Relaxed structures from a DFT study of the reaction Si-H* + Ir(acac)3 → Si-Ir(acac)2* + Hacac (ligand exchange on a hydrogen-ended surface) on Si(100)-(2×1), with one H on each dimer atom

They can include metastable forms and reference structures, such as a clean host or a free molecule. Learned potentials proposed many of the starting structures, and made any amorphous part.

A slab (C15H45IrO6Si56), relaxed in r2SCAN+rVV10 with the first 32 atoms held:
123
Lattice="10.8715 0 0 0 10.8715 0 0 0 30" pbc="T T F"
H 0.806 0.806 6.005
H 6.239 0.804 6
H 1.912 1.912 6.005
H 7.35 1.914 6
H 3.524 3.524 6.005
H 8.957 3.522 6
H 4.63 4.63 6.005
H 10.068 4.632 6
H 0.804 6.239 6
H 6.242 6.242 6.005
H 7.348 7.348 6.005
H 1.914 7.35 6
H 3.522 8.957 6
H 8.959 8.959 6.005
H 4.632 10.068 6
H 10.066 10.066 6.005
Si 0 0 6.928
Si 5.436 0 6.928
Si 2.718 2.718 6.928
Si 8.154 2.718 6.928
Si 0 5.436 6.928
Si 5.436 5.436 6.928
Si 2.718 8.154 6.928
Si 8.154 8.154 6.928
Si 4.077 1.359 8.287
Si 9.513 1.359 8.287
Si 1.359 4.077 8.287
Si 6.795 4.077 8.287
Si 4.077 6.795 8.287
Si 9.513 6.795 8.287
Si 1.359 9.513 8.287
Si 6.795 9.513 8.287
Si 8.13 0.02 9.643
Si 5.46 2.691 9.641
Si 10.849 2.743 9.643
Si 8.176 5.415 9.645
Si 2.691 5.46 9.64
Si 0.02 8.131 9.644
Si 5.415 8.177 9.645
Si 2.743 10.848 9.644
Si 1.36 1.36 10.914
Si 4.074 4.075 10.906
Si 6.799 6.799 10.925
Si 9.508 9.509 10.921
Si 6.795 1.354 11.083
Si 9.513 4.079 11.085
Si 1.356 6.795 11.082
Si 4.081 9.513 11.086
Si 10.87 0.002 12.224
Si 2.722 2.719 12.229
Si 5.429 5.433 12.219
Si 8.156 8.155 12.255
Si 8.154 2.714 12.478
Si 10.869 5.442 12.49
Si 2.716 8.153 12.478
Si 5.443 10.867 12.494
Si 9.585 1.276 13.719
Si 4.006 1.438 13.724
Si 1.438 4.004 13.719
Si 6.713 4.15 13.704
Si 4.151 6.716 13.713
Si 1.277 9.587 13.711
Si 9.443 6.874 13.751
Si 6.875 9.438 13.755
Si 2.209 0.506 14.923
Si 0.507 2.211 14.924
Si 4.931 3.231 14.939
Si 3.225 4.932 14.939
Si 7.631 5.932 14.93
Si 5.937 7.628 14.942
Si 10.377 8.673 14.965
Si 8.673 10.372 14.97
H 2.579 0.124 16.317
H 0.137 2.59 16.321
H 5.319 2.866 16.336
H 2.848 5.311 16.335
H 7.934 5.525 16.33
H 5.554 7.934 16.347
H 10.794 8.325 16.352
H 8.327 10.78 16.361
H 5.87 10.567 16.589
H 10.434 5.921 16.788
H 4.58 9.774 17.482
C 5.341 10.557 17.544
H 9.923 4.41 17.583
H 0.541 0.54 17.72
H 4.842 0.641 17.694
C 10.24 5.438 17.747
H 0.313 5.428 18.3
O 7.112 9.292 18.421
C 9.233 6.223 18.535
O 9.37 7.491 18.455
C 6.292 10.242 18.661
C 0.667 0.611 18.802
H 1.727 0.639 19.043
H 0.203 1.55 19.116
O 9.632 10.171 19.053
H 8.253 4.466 19.179
C 8.272 5.542 19.29
C 10.832 10.334 19.457
C 6.187 0.106 19.848
Ir 8.479 8.708 19.783
H 5.439 0.887 19.858
C 7.325 6.091 20.163
H 5.316 5.428 20.376
C 0.627 9.57 20.422
O 7.226 7.316 20.507
H 6.514 4.142 20.616
H 1.653 9.847 20.621
C 6.299 5.193 20.793
C 6.921 10.809 21.025
O 9.814 8.015 21.103
C 0.121 8.502 21.171
O 7.84 9.947 21.221
H 6.251 5.388 21.865
H 5.819 1.501 22.03
H 0.996 6.752 22.011
C 6.65 0.822 22.207
C 0.999 7.829 22.186
H 2.02 8.201 22.158
H 7.546 1.401 22.438
H 6.435 0.204 23.081
H 0.584 7.992 23.183

A slab (C15H45IrO6Si56), relaxed in r2SCAN+rVV10 with the first 32 atoms held:
123
Lattice="10.8715 0 0 0 10.8715 0 0 0 30" pbc="T T F"
H 0.806 0.806 6.006
H 6.239 0.804 6
H 1.912 1.912 6.006
H 7.35 1.914 6
H 3.524 3.524 6.006
H 8.957 3.522 6
H 4.63 4.63 6.006
H 10.068 4.632 6
H 0.804 6.239 6
H 6.242 6.242 6.006
H 7.348 7.348 6.006
H 1.914 7.35 6
H 3.522 8.957 6
H 8.959 8.959 6.006
H 4.632 10.068 6
H 10.066 10.066 6.006
Si 0 0 6.928
Si 5.436 0 6.928
Si 2.718 2.718 6.928
Si 8.154 2.718 6.928
Si 0 5.436 6.928
Si 5.436 5.436 6.928
Si 2.718 8.154 6.928
Si 8.154 8.154 6.928
Si 4.077 1.359 8.287
Si 9.513 1.359 8.287
Si 1.359 4.077 8.287
Si 6.795 4.077 8.287
Si 4.077 6.795 8.287
Si 9.513 6.795 8.287
Si 1.359 9.513 8.287
Si 6.795 9.513 8.287
Si 8.132 0.023 9.644
Si 5.46 2.694 9.644
Si 10.846 2.741 9.642
Si 8.175 5.412 9.644
Si 2.695 5.461 9.642
Si 0.025 8.132 9.644
Si 5.414 8.175 9.644
Si 2.741 10.848 9.645
Si 1.355 1.359 10.915
Si 4.078 4.081 10.914
Si 6.794 6.793 10.921
Si 9.515 9.514 10.919
Si 6.795 1.355 11.085
Si 9.508 4.073 11.084
Si 1.364 6.799 11.083
Si 4.081 9.514 11.085
Si 0 0.003 12.238
Si 2.715 2.722 12.221
Si 5.434 5.434 12.24
Si 8.153 8.156 12.232
Si 8.15 2.71 12.49
Si 0 5.437 12.471
Si 2.726 8.156 12.488
Si 5.441 10.868 12.49
Si 9.582 1.275 13.738
Si 3.996 1.44 13.71
Si 1.431 4.006 13.71
Si 6.71 4.141 13.732
Si 4.162 6.725 13.736
Si 9.442 6.867 13.713
Si 6.877 9.432 13.735
Si 1.292 9.595 13.726
Si 2.209 0.528 14.935
Si 0.505 2.221 14.932
Si 4.902 3.226 14.943
Si 3.212 4.936 14.935
Si 7.655 5.932 14.928
Si 10.374 8.655 14.927
Si 5.963 7.639 14.958
Si 8.667 10.348 14.963
H 2.588 0.209 16.34
H 0.155 2.6 16.334
H 5.221 2.833 16.345
H 2.825 5.3 16.332
H 8.04 5.546 16.317
H 10.767 8.266 16.313
H 5.629 8.002 16.363
H 8.302 10.687 16.367
H 7.689 2.194 16.518
H 3.28 8.667 16.532
C 7.885 2.645 17.491
H 8.901 3.036 17.519
H 7.195 3.485 17.607
H 8.957 7.373 17.632
C 2.933 8.611 17.567
H 1.864 8.809 17.595
H 3.121 7.589 17.908
O 6.714 0.803 18.353
O 4.976 9.408 18.372
C 3.709 9.563 18.429
C 7.642 1.648 18.587
C 9.041 7.286 18.716
H 9.118 6.235 18.991
H 9.961 7.8 19.006
O 7.668 9.153 18.951
H 1.951 10.53 19.088
C 3.026 10.501 19.21
C 7.87 7.962 19.364
Ir 6.193 10.28 19.707
C 8.41 1.748 19.754
H 9.172 2.516 19.755
C 3.571 0.543 20.12
C 7.128 7.277 20.332
O 4.796 0.632 20.468
H 2.937 2.545 20.45
H 7.435 6.26 20.535
H 1.622 1.359 20.564
C 2.671 1.541 20.789
C 8.29 0.991 20.922
O 5.535 8.921 21.02
O 7.451 0.052 21.129
C 6.048 7.754 21.084
H 2.829 1.511 21.868
H 9.848 2.119 21.909
H 4.326 6.784 21.874
C 9.204 1.26 22.082
H 5.829 5.86 22.102
C 5.393 6.856 22.093
H 9.823 0.379 22.267
H 8.609 1.426 22.982
H 5.486 7.301 23.085

A slab (C10H37IrO4Si56), relaxed in r2SCAN+rVV10 with the first 32 atoms held:
108
Lattice="10.8715 0 0 0 10.8715 0 0 0 30" pbc="T T F"
H 0.806 0.806 6.005
H 6.239 0.804 6
H 1.912 1.912 6.005
H 7.35 1.914 6
H 3.524 3.524 6.005
H 8.957 3.522 6
H 4.63 4.63 6.005
H 10.068 4.632 6
H 0.804 6.239 6
H 6.242 6.242 6.005
H 7.348 7.348 6.005
H 1.914 7.35 6
H 3.522 8.957 6
H 8.959 8.959 6.005
H 4.632 10.068 6
H 10.066 10.066 6.005
Si 0 0 6.928
Si 5.436 0 6.928
Si 2.718 2.718 6.928
Si 8.154 2.718 6.928
Si 0 5.436 6.928
Si 5.436 5.436 6.928
Si 2.718 8.154 6.928
Si 8.154 8.154 6.928
Si 4.077 1.359 8.287
Si 9.513 1.359 8.287
Si 1.359 4.077 8.287
Si 6.795 4.077 8.287
Si 4.077 6.795 8.287
Si 9.513 6.795 8.287
Si 1.359 9.513 8.287
Si 6.795 9.513 8.287
Si 8.13 0.022 9.644
Si 5.468 2.683 9.643
Si 10.843 2.743 9.636
Si 2.697 5.458 9.636
Si 0.017 8.137 9.646
Si 5.417 8.177 9.639
Si 8.175 5.416 9.652
Si 2.739 10.85 9.651
Si 1.335 1.358 10.916
Si 4.083 4.071 10.898
Si 6.801 6.813 10.928
Si 9.504 9.517 10.93
Si 6.802 1.347 11.097
Si 9.505 4.059 11.084
Si 1.361 6.796 11.069
Si 4.099 9.518 11.081
Si 2.713 2.716 12.202
Si 5.443 5.427 12.211
Si 10.842 0.015 12.255
Si 8.148 8.179 12.271
Si 8.164 2.688 12.509
Si 10.87 5.429 12.454
Si 2.733 8.158 12.453
Si 5.464 10.852 12.515
Si 3.995 1.433 13.688
Si 1.429 3.999 13.686
Si 6.727 4.147 13.707
Si 4.16 6.717 13.685
Si 9.453 6.857 13.703
Si 1.299 9.593 13.679
Si 9.565 1.254 13.819
Si 6.902 9.451 13.834
Si 2.203 0.519 14.906
Si 0.514 2.235 14.941
Si 4.894 3.246 14.872
Si 3.206 4.946 14.894
Si 7.668 5.925 14.924
Si 5.945 7.597 14.935
Si 10.432 8.62 14.901
Si 8.71 10.325 15.153
H 0.123 8.15 16.194
H 2.593 0.133 16.294
H 0.203 2.665 16.334
H 5.199 2.858 16.268
H 2.843 5.31 16.3
H 8.051 5.55 16.32
H 5.525 7.832 16.339
H 3.965 9.278 17.175
Ir 8.398 10.628 17.419
O 7.742 1.654 17.495
O 6.566 9.825 17.499
H 6.886 4.012 17.711
O 10.169 0.602 17.817
H 10.496 6.526 17.862
O 9 8.762 17.862
C 5.555 10.501 17.895
C 6.585 1.916 17.976
H 1.893 1.246 18.143
C 4.328 9.673 18.126
C 5.536 1.003 18.156
C 6.422 3.336 18.429
C 10.121 8.533 18.436
H 4.609 1.409 18.537
C 0.206 10.853 18.471
H 5.378 3.607 18.569
H 3.532 10.248 18.589
H 4.586 8.815 18.75
C 10.339 7.092 18.785
C 0.23 9.483 18.752
C 1.292 0.882 18.981
H 9.442 6.69 19.257
H 1.093 9.118 19.292
H 0.834 1.755 19.449
H 6.949 3.455 19.38
H 0.328 6.951 19.435
H 1.937 0.38 19.699

A slab (C10H37IrO4Si56), relaxed in r2SCAN+rVV10 with the first 32 atoms held:
108
Lattice="10.8715 0 0 0 10.8715 0 0 0 30" pbc="T T F"
H 0.806 0.806 6.005
H 6.239 0.804 6
H 1.912 1.912 6.005
H 7.35 1.914 6
H 3.524 3.524 6.005
H 8.957 3.522 6
H 4.63 4.63 6.005
H 10.068 4.632 6
H 0.804 6.239 6
H 6.242 6.242 6.005
H 7.348 7.348 6.005
H 1.914 7.35 6
H 3.522 8.957 6
H 8.959 8.959 6.005
H 4.632 10.068 6
H 10.066 10.066 6.005
Si 0 0 6.928
Si 5.436 0 6.928
Si 2.718 2.718 6.928
Si 8.154 2.718 6.928
Si 0 5.436 6.928
Si 5.436 5.436 6.928
Si 2.718 8.154 6.928
Si 8.154 8.154 6.928
Si 4.077 1.359 8.287
Si 9.513 1.359 8.287
Si 1.359 4.077 8.287
Si 6.795 4.077 8.287
Si 4.077 6.795 8.287
Si 9.513 6.795 8.287
Si 1.359 9.513 8.287
Si 6.795 9.513 8.287
Si 8.132 0.023 9.644
Si 5.47 2.685 9.643
Si 10.848 2.736 9.639
Si 2.695 5.457 9.636
Si 0.017 8.137 9.646
Si 5.411 8.183 9.636
Si 8.175 5.415 9.651
Si 2.738 10.85 9.652
Si 1.34 1.353 10.929
Si 4.082 4.071 10.898
Si 6.796 6.819 10.916
Si 9.508 9.521 10.93
Si 6.806 1.352 11.097
Si 9.507 4.055 11.081
Si 1.357 6.793 11.069
Si 4.095 9.521 11.084
Si 2.726 2.711 12.211
Si 5.437 5.441 12.201
Si 10.846 0.006 12.271
Si 8.139 8.184 12.255
Si 8.173 2.689 12.514
Si 10.867 5.421 12.453
Si 2.725 8.155 12.454
Si 5.465 10.861 12.51
Si 4.007 1.427 13.708
Si 1.436 3.994 13.686
Si 6.721 4.159 13.686
Si 4.155 6.725 13.686
Si 9.433 6.855 13.68
Si 1.296 9.572 13.703
Si 9.574 1.251 13.834
Si 6.899 9.46 13.819
Si 2.228 0.486 14.924
Si 0.555 2.208 14.935
Si 4.907 3.261 14.871
Si 3.207 4.948 14.893
Si 7.635 5.949 14.906
Si 5.918 7.639 14.941
Si 10.405 8.595 14.902
Si 8.699 10.316 15.153
H 0.005 8.033 16.196
H 2.602 0.102 16.32
H 0.318 2.626 16.34
H 5.296 2.959 16.267
H 2.844 5.311 16.3
H 8.023 5.557 16.294
H 5.486 7.95 16.333
H 9.782 4.166 17.207
Ir 8.389 10.63 17.418
O 6.491 0.414 17.488
O 9.191 1.591 17.504
H 4.131 1.288 17.684
O 7.54 8.86 17.809
C 8.512 2.6 17.901
H 1.626 8.584 17.872
O 10.252 10.025 17.866
C 6.226 1.569 17.972
C 9.339 3.826 18.145
H 6.877 6.276 18.126
C 7.138 2.617 18.159
C 4.804 1.729 18.419
C 10.478 8.902 18.438
H 6.73 3.543 18.542
C 8.156 7.949 18.463
H 4.539 2.771 18.584
H 8.751 4.635 18.566
C 9.525 7.922 18.748
H 10.165 3.574 18.814
C 1.045 8.683 18.794
C 7.252 6.864 18.968
H 9.888 7.056 19.285
H 1.429 9.558 19.319
H 4.673 1.177 19.355
H 6.386 7.324 19.448
H 1.189 7.791 19.4
H 7.753 6.207 19.675

A slab (C10H37IrO4Si56), relaxed in r2SCAN+rVV10 with the first 32 atoms held:
108
Lattice="10.8715 0 0 0 10.8715 0 0 0 30" pbc="T T F"
H 0.806 0.806 6.005
H 6.239 0.804 6
H 1.912 1.912 6.005
H 7.35 1.914 6
H 3.524 3.524 6.005
H 8.957 3.522 6
H 4.63 4.63 6.005
H 10.068 4.632 6
H 0.804 6.239 6
H 6.242 6.242 6.005
H 7.348 7.348 6.005
H 1.914 7.35 6
H 3.522 8.957 6
H 8.959 8.959 6.005
H 4.632 10.068 6
H 10.066 10.066 6.005
Si 0 0 6.928
Si 5.436 0 6.928
Si 2.718 2.718 6.928
Si 8.154 2.718 6.928
Si 0 5.436 6.928
Si 5.436 5.436 6.928
Si 2.718 8.154 6.928
Si 8.154 8.154 6.928
Si 4.077 1.359 8.287
Si 9.513 1.359 8.287
Si 1.359 4.077 8.287
Si 6.795 4.077 8.287
Si 4.077 6.795 8.287
Si 9.513 6.795 8.287
Si 1.359 9.513 8.287
Si 6.795 9.513 8.287
Si 8.13 0.023 9.643
Si 5.472 2.682 9.635
Si 10.85 2.738 9.646
Si 2.694 5.457 9.636
Si 0.016 8.138 9.64
Si 5.413 8.182 9.642
Si 8.176 5.416 9.651
Si 2.736 10.851 9.652
Si 1.343 1.351 10.938
Si 4.087 4.065 10.885
Si 6.802 6.817 10.924
Si 9.505 9.517 10.924
Si 6.802 1.354 11.092
Si 9.508 4.064 11.086
Si 1.352 6.797 11.064
Si 4.088 9.522 11.088
Si 2.745 2.709 12.212
Si 5.439 5.427 12.192
Si 10.836 0 12.267
Si 8.153 8.179 12.265
Si 8.163 2.697 12.506
Si 10.866 5.439 12.462
Si 2.71 8.157 12.454
Si 5.459 10.867 12.509
Si 4.021 1.438 13.732
Si 1.454 4.01 13.664
Si 6.719 4.16 13.693
Si 4.143 6.708 13.658
Si 9.442 6.87 13.723
Si 1.271 9.566 13.71
Si 9.554 1.255 13.814
Si 6.899 9.467 13.801
Si 2.208 0.493 14.9
Si 0.545 2.225 14.875
Si 4.935 3.259 14.923
Si 3.221 4.942 14.904
Si 7.635 5.943 14.923
Si 5.914 7.627 14.882
Si 10.388 8.624 14.966
Si 8.668 10.347 15.16
H 5.404 7.946 16.24
H 2.54 0.099 16.302
H 0.298 2.694 16.258
H 5.354 2.957 16.319
H 2.834 5.334 16.296
H 7.99 5.555 16.324
H 10.853 8.138 16.295
O 6.44 0.701 17.339
H 3.966 1.565 17.356
Ir 8.26 10.724 17.4
O 8.892 1.75 17.535
H 9.702 4.106 17.64
O 7.549 8.872 17.762
C 5.454 0.149 17.943
O 10.006 9.927 17.97
C 9.973 2.051 18.149
H 6.64 6.59 18.148
H 1.892 9.576 18.142
C 6.373 8.703 18.233
C 4.332 1.088 18.265
C 5.383 9.688 18.36
C 10.116 3.513 18.454
C 0.075 10.634 18.469
C 0.089 1.155 18.581
H 0.282 3.794 18.626
H 3.51 0.583 18.763
H 5.042 7.092 18.761
C 6.106 7.322 18.752
H 4.46 9.379 18.831
H 4.721 1.884 18.906
C 1.229 9.821 18.977
H 0.957 1.592 19.057
H 9.539 3.741 19.355
H 0.856 8.883 19.387
H 1.8 10.357 19.733
H 6.486 7.251 19.776

A slab (C10H37IrO4Si56), relaxed in r2SCAN+rVV10 with the first 32 atoms held:
108
Lattice="10.8715 0 0 0 10.8715 0 0 0 30" pbc="T T F"
H 0.806 0.806 6.006
H 6.239 0.804 6
H 1.912 1.912 6.006
H 7.35 1.914 6
H 3.524 3.524 6.006
H 8.957 3.522 6
H 4.63 4.63 6.006
H 10.068 4.632 6
H 0.804 6.239 6
H 6.242 6.242 6.006
H 7.348 7.348 6.006
H 1.914 7.35 6
H 3.522 8.957 6
H 8.959 8.959 6.006
H 4.632 10.068 6
H 10.066 10.066 6.006
Si 0 0 6.928
Si 5.436 0 6.928
Si 2.718 2.718 6.928
Si 8.154 2.718 6.928
Si 0 5.436 6.928
Si 5.436 5.436 6.928
Si 2.718 8.154 6.928
Si 8.154 8.154 6.928
Si 4.077 1.359 8.287
Si 9.513 1.359 8.287
Si 1.359 4.077 8.287
Si 6.795 4.077 8.287
Si 4.077 6.795 8.287
Si 9.513 6.795 8.287
Si 1.359 9.513 8.287
Si 6.795 9.513 8.287
Si 8.131 0.024 9.644
Si 5.461 2.691 9.645
Si 10.852 2.735 9.642
Si 8.177 5.414 9.647
Si 2.694 5.46 9.639
Si 0.02 8.134 9.645
Si 5.411 8.181 9.638
Si 2.743 10.849 9.649
Si 1.355 1.354 10.928
Si 4.075 4.077 10.91
Si 6.796 6.811 10.913
Si 9.508 9.515 10.924
Si 6.796 1.353 11.089
Si 9.512 4.062 11.077
Si 1.36 6.795 11.078
Si 4.09 9.519 11.086
Si 2.719 2.722 12.232
Si 5.439 5.442 12.211
Si 8.14 8.172 12.247
Si 10.868 10.861 12.25
Si 8.163 2.7 12.491
Si 10.868 5.426 12.463
Si 2.726 8.157 12.47
Si 5.453 10.865 12.506
Si 4.009 1.442 13.722
Si 1.426 4.004 13.72
Si 6.724 4.158 13.695
Si 4.158 6.721 13.702
Si 9.439 6.862 13.688
Si 1.286 9.564 13.725
Si 9.569 1.248 13.76
Si 6.899 9.459 13.788
Si 2.201 0.513 14.908
Si 0.5 2.211 14.938
Si 4.93 3.258 14.913
Si 3.219 4.943 14.92
Si 7.655 5.939 14.918
Si 5.944 7.635 14.932
Si 10.377 8.611 14.927
Si 8.689 10.336 15.087
H 2.602 0.164 16.298
H 0.152 2.578 16.35
H 5.344 2.955 16.308
H 2.857 5.322 16.322
H 8.035 5.548 16.313
H 5.54 7.963 16.335
H 10.777 8.098 16.268
Ir 8.683 0.211 17.283
O 6.822 0.93 17.34
H 4.151 1.293 17.318
O 10.618 10.478 17.435
H 2.14 9.665 17.637
C 5.923 0.334 18.017
O 8.318 9.36 18.109
C 4.67 1.115 18.26
H 7.192 6.97 18.276
H 1.201 8.406 18.414
C 7.136 9.074 18.541
C 1.54 9.441 18.518
C 6.026 9.904 18.54
C 0.326 10.323 18.568
H 4.93 2.091 18.672
H 3.997 0.595 18.939
H 5.137 9.507 19.011
C 7.06 7.684 19.093
O 8.746 1.048 19.277
H 2.144 9.524 19.419
H 6.103 7.5 19.574
H 7.872 7.522 19.802
C 10.809 10.854 19.801
C 9.685 0.776 20.083
H 0.6 10.651 20.63
H 9.578 2.465 21.369
C 9.544 1.377 21.456
H 8.566 1.119 21.863
H 10.326 1.05 22.138

A slab (C10H37IrO4Si56), relaxed in r2SCAN+rVV10 with the first 32 atoms held:
108
Lattice="10.8715 0 0 0 10.8715 0 0 0 30" pbc="T T F"
H 0.806 0.806 6.005
H 6.239 0.804 6
H 1.912 1.912 6.005
H 7.35 1.914 6
H 3.524 3.524 6.005
H 8.957 3.522 6
H 4.63 4.63 6.005
H 10.068 4.632 6
H 0.804 6.239 6
H 6.242 6.242 6.005
H 7.348 7.348 6.005
H 1.914 7.35 6
H 3.522 8.957 6
H 8.959 8.959 6.005
H 4.632 10.068 6
H 10.066 10.066 6.005
Si 0 0 6.928
Si 5.436 0 6.928
Si 2.718 2.718 6.928
Si 8.154 2.718 6.928
Si 0 5.436 6.928
Si 5.436 5.436 6.928
Si 2.718 8.154 6.928
Si 8.154 8.154 6.928
Si 4.077 1.359 8.287
Si 9.513 1.359 8.287
Si 1.359 4.077 8.287
Si 6.795 4.077 8.287
Si 4.077 6.795 8.287
Si 9.513 6.795 8.287
Si 1.359 9.513 8.287
Si 6.795 9.513 8.287
Si 8.131 0.023 9.644
Si 5.461 2.691 9.645
Si 10.852 2.735 9.642
Si 8.177 5.414 9.646
Si 2.694 5.46 9.639
Si 0.02 8.133 9.645
Si 5.411 8.181 9.638
Si 2.742 10.849 9.648
Si 1.355 1.354 10.928
Si 4.075 4.076 10.91
Si 6.797 6.811 10.912
Si 9.508 9.515 10.924
Si 6.796 1.353 11.089
Si 9.512 4.063 11.077
Si 1.36 6.795 11.078
Si 4.089 9.519 11.086
Si 2.719 2.721 12.233
Si 5.439 5.442 12.21
Si 8.14 8.171 12.245
Si 10.868 10.861 12.251
Si 8.163 2.701 12.49
Si 10.868 5.426 12.464
Si 2.726 8.158 12.469
Si 5.452 10.865 12.505
Si 4.009 1.442 13.723
Si 1.426 4.003 13.721
Si 6.724 4.159 13.693
Si 4.157 6.722 13.701
Si 9.439 6.863 13.69
Si 1.285 9.565 13.726
Si 9.569 1.249 13.761
Si 6.899 9.459 13.784
Si 2.203 0.511 14.911
Si 0.501 2.21 14.94
Si 4.931 3.259 14.912
Si 3.219 4.944 14.919
Si 7.654 5.939 14.918
Si 5.944 7.635 14.93
Si 10.374 8.614 14.928
Si 8.685 10.339 15.085
H 2.604 0.159 16.301
H 5.347 2.96 16.308
H 2.859 5.322 16.322
H 8.033 5.547 16.312
H 5.538 7.964 16.332
H 10.774 8.107 16.271
H 0.152 2.578 16.351
Ir 8.646 0.203 17.285
O 6.78 0.91 17.323
H 4.163 1.384 17.331
O 10.584 10.487 17.459
H 2.115 9.72 17.689
C 5.884 0.319 18.009
O 8.28 9.346 18.094
C 4.642 1.11 18.271
H 7.176 6.956 18.266
H 1.191 8.423 18.42
C 7.099 9.06 18.53
C 5.989 9.89 18.534
C 1.504 9.462 18.554
C 0.272 10.319 18.6
H 4.916 2.041 18.772
H 3.933 0.559 18.884
H 5.102 9.494 19.009
C 7.026 7.669 19.08
O 8.669 1.016 19.29
H 6.063 7.477 19.547
H 2.09 9.537 19.468
H 7.828 7.513 19.803
C 10.723 10.818 19.836
C 9.588 0.728 20.111
H 0.499 10.603 20.674
H 9.426 2.386 21.429
C 9.413 1.296 21.493
H 8.432 1.012 21.878
H 10.187 0.97 22.183
